Relaxed structures: Fm-3m AgCl(100) on Pnma Sb2Se3(100)

3 cells of AgCl(100) on 1 of Sb2Se3(100), with [011] along [010]; the film is strained by +2.6% and −0.3% in the plane and −0.9% along its normal. The learned potential PET-MAD placed the film on the substrate, for up to three pairs of terminations. DFT then relaxed up to 6 Å on each side of the interface, with the rest of the substrate held and the rest of the film rigid, and the same atoms of each slab alone.

The interface (24 Ag, 24 Cl, 16 Sb and 24 Se atoms), relaxed in r2SCAN+rVV10:
88
Lattice="3.9915 0 0 0 11.6356 0 0 0 60.48" pbc="T T F"
Se 0.994 2.22 7.922
Se 2.988 5.281 8.739
Sb 2.986 0.526 8.794
Se 0.998 10.084 9.918
Sb 0.992 4.043 9.984
Sb 2.988 7.879 10.901
Se 2.992 1.492 11.172
Se 0.994 6.416 12.004
Sb 0.993 11.212 12.247
Se 2.994 9.385 13.072
Se 0.998 3.567 14.026
Sb 2.994 5.378 14.805
Se 2.994 0.633 15.018
Se 0.998 7.304 15.907
Sb 0.998 1.996 16.188
Sb 2.994 9.64 16.907
Se 2.994 4.331 17.187
Se 0.998 11.002 18.077
Sb 0.998 6.258 18.289
Se 2.994 8.068 19.068
Se 0.998 2.251 20.023
Sb 2.994 0.44 20.802
Se 2.994 5.184 21.014
Se 0.998 10.149 21.904
Sb 0.998 3.822 22.184
Sb 2.994 7.814 22.903
Se 2.994 1.487 23.184
Se 0.998 6.451 24.073
Sb 0.998 11.196 24.286
Se 2.994 9.385 25.065
Se 1.008 3.509 25.957
Sb 3.017 5.404 26.762
Se 3.017 0.611 27.08
Se 1.006 7.243 27.81
Sb 1.023 2.154 28.19
Sb 3.08 10.062 28.91
Se 3.005 4.22 29.092
Sb 0.991 6.301 30.23
Se 1.104 11.147 30.304
Se 2.97 7.993 30.991
Cl 3.787 1.811 32.857
Ag 2.259 11.45 33.159
Ag 2.063 3.555 33.361
Cl 0.482 5.511 33.383
Ag 2.308 7.633 33.506
Cl 0.472 9.711 33.617
Ag 0.434 1.876 35.854
Cl 2.397 0.075 36.054
Cl 2.447 3.738 36.084
Ag 0.424 5.693 36.078
Cl 2.432 7.616 36.094
Ag 0.398 9.711 36.188
Cl 0.419 1.859 38.787
Ag 2.415 3.798 38.787
Cl 0.419 5.737 38.787
Ag 2.415 7.677 38.787
Cl 0.419 9.616 38.787
Ag 2.415 11.555 38.787
Ag 0.419 1.859 41.513
Cl 2.415 3.798 41.513
Ag 0.419 5.737 41.513
Cl 2.415 7.677 41.513
Ag 0.419 9.616 41.513
Cl 2.415 11.555 41.513
Cl 0.419 1.859 44.238
Ag 2.415 3.798 44.238
Cl 0.419 5.737 44.238
Ag 2.415 7.677 44.238
Cl 0.419 9.616 44.238
Ag 2.415 11.555 44.238
Ag 0.419 1.859 46.964
Cl 2.415 3.798 46.964
Ag 0.419 5.737 46.964
Cl 2.415 7.677 46.964
Ag 0.419 9.616 46.964
Cl 2.415 11.555 46.964
Cl 0.44 1.875 49.655
Cl 0.44 5.753 49.655
Cl 0.44 9.632 49.655
Ag 2.437 3.811 49.775
Ag 2.437 7.689 49.775
Ag 2.437 11.568 49.775
Ag 0.428 1.869 52.334
Ag 0.428 5.748 52.334
Ag 0.428 9.627 52.334
Cl 2.422 3.814 52.531
Cl 2.422 7.692 52.531
Cl 2.422 11.571 52.531

The strained slab of Fm-3m AgCl(100) alone (24 Ag and 24 Cl atoms), relaxed in r2SCAN+rVV10:
48
Lattice="3.9915 0 0 0 11.6356 0 0 0 33.6" pbc="T T F"
Cl 3.754 1.55 7.142
Cl 0.953 9.179 7.125
Cl 1.03 5.539 7.23
Ag 3.031 7.241 7.489
Ag 1.79 3.133 7.557
Ag 2.958 10.788 7.593
Ag 0.406 1.85 9.926
Ag 0.476 5.731 9.921
Ag 0.348 9.574 9.971
Cl 2.599 3.792 10.083
Cl 2.431 7.691 10.096
Cl 2.185 11.539 10.054
Cl 0.417 1.836 12.761
Ag 2.413 3.775 12.761
Cl 0.417 5.714 12.761
Ag 2.413 7.653 12.761
Cl 0.417 9.593 12.761
Ag 2.413 11.532 12.761
Ag 0.417 1.836 15.486
Cl 2.413 3.775 15.486
Ag 0.417 5.714 15.486
Cl 2.413 7.653 15.486
Ag 0.417 9.593 15.486
Cl 2.413 11.532 15.486
Cl 0.417 1.836 18.212
Ag 2.413 3.775 18.212
Cl 0.417 5.714 18.212
Ag 2.413 7.653 18.212
Cl 0.417 9.593 18.212
Ag 2.413 11.532 18.212
Ag 0.417 1.836 20.937
Cl 2.413 3.775 20.937
Ag 0.417 5.714 20.937
Cl 2.413 7.653 20.937
Ag 0.417 9.593 20.937
Cl 2.413 11.532 20.937
Cl 0.438 1.851 23.629
Cl 0.438 5.73 23.629
Cl 0.438 9.608 23.629
Ag 2.435 3.787 23.749
Ag 2.435 7.666 23.749
Ag 2.435 11.544 23.749
Ag 0.426 1.846 26.308
Ag 0.426 5.725 26.308
Ag 0.426 9.603 26.308
Cl 2.42 3.791 26.505
Cl 2.42 7.669 26.505
Cl 2.42 11.548 26.505
